Relaxed point defects in Y2LiMg10Si (P4/nmm)

Each is one defect in a periodic cell, named by the atoms that it adds and removes. Nearby atoms may have rearranged, and its site needn't be the most stable one. Unless it was free, the lattice is the bulk crystal's, which may come from another functional.

One interstitial H atom (HLi4Mg40Si4Y8, net moment 1.2 μB), relaxed in r2SCAN with the lattice free:
57
Lattice="-4.2913 -4.2913 0 -8.5825 0 0 21.4564 0 -34.7069" pbc="T T T"
Y 9.653 -3.356 -33.563
Y 13.944 -3.081 -33.563
Li 11.649 -1.073 -32.534
Li 16.239 -1.073 -32.534
Mg 13.944 -1.073 -30.66
Mg 7.507 -3.219 -30.618
Mg 11.798 -3.219 -30.618
Mg 9.653 -1.073 -30.549
Mg 9.653 -3.224 -28.2
Mg 13.944 -3.213 -28.2
Mg 11.801 -1.073 -28.224
Mg 16.087 -1.073 -28.224
Mg 7.507 -3.219 -25.839
Mg 11.798 -3.219 -25.839
Mg 9.653 -1.073 -25.837
Mg 13.944 -1.073 -25.837
Mg 7.507 -1.073 -23.493
Mg 11.798 -1.073 -23.493
Mg 5.361 -3.219 -23.415
Mg 9.653 -3.219 -23.415
Mg 3.216 -3.219 -21.06
Mg 7.507 -3.219 -21.06
Mg 5.361 -1.073 -21.059
Mg 9.653 -1.073 -21.06
Si 3.213 -1.073 -19.144
Si 7.51 -1.073 -19.144
Y 1.07 -3.218 -18.509
Y 5.361 -3.219 -18.509
Y 3.216 -1.073 -16.215
Y 7.507 -1.073 -16.215
Si 1.07 -3.222 -15.58
Si 5.361 -3.216 -15.58
Mg -1.075 -3.219 -13.664
Mg 3.216 -3.219 -13.664
Mg 1.07 -1.073 -13.665
Mg 5.361 -1.073 -13.664
Mg -1.076 -1.073 -11.309
Mg 3.216 -1.073 -11.309
Mg -3.221 -3.218 -11.231
Mg 1.07 -3.219 -11.231
Mg -5.367 -3.219 -8.885
Mg -1.075 -3.219 -8.885
Mg -3.221 -1.073 -8.887
Mg 1.07 -1.073 -8.887
Mg -7.512 -3.216 -6.5
Mg -3.221 -3.221 -6.5
Mg -5.372 -1.073 -6.524
Mg -1.07 -1.073 -6.524
Mg -3.221 -1.073 -4.175
Mg -5.367 -3.219 -4.106
Mg -1.075 -3.219 -4.106
Mg 1.07 -1.073 -4.064
Li -7.512 -3.368 -2.19
Li -3.221 -3.07 -2.19
Y -5.504 -1.073 -1.161
Y -0.938 -1.073 -1.161
H -7.512 -1.073 -0.009
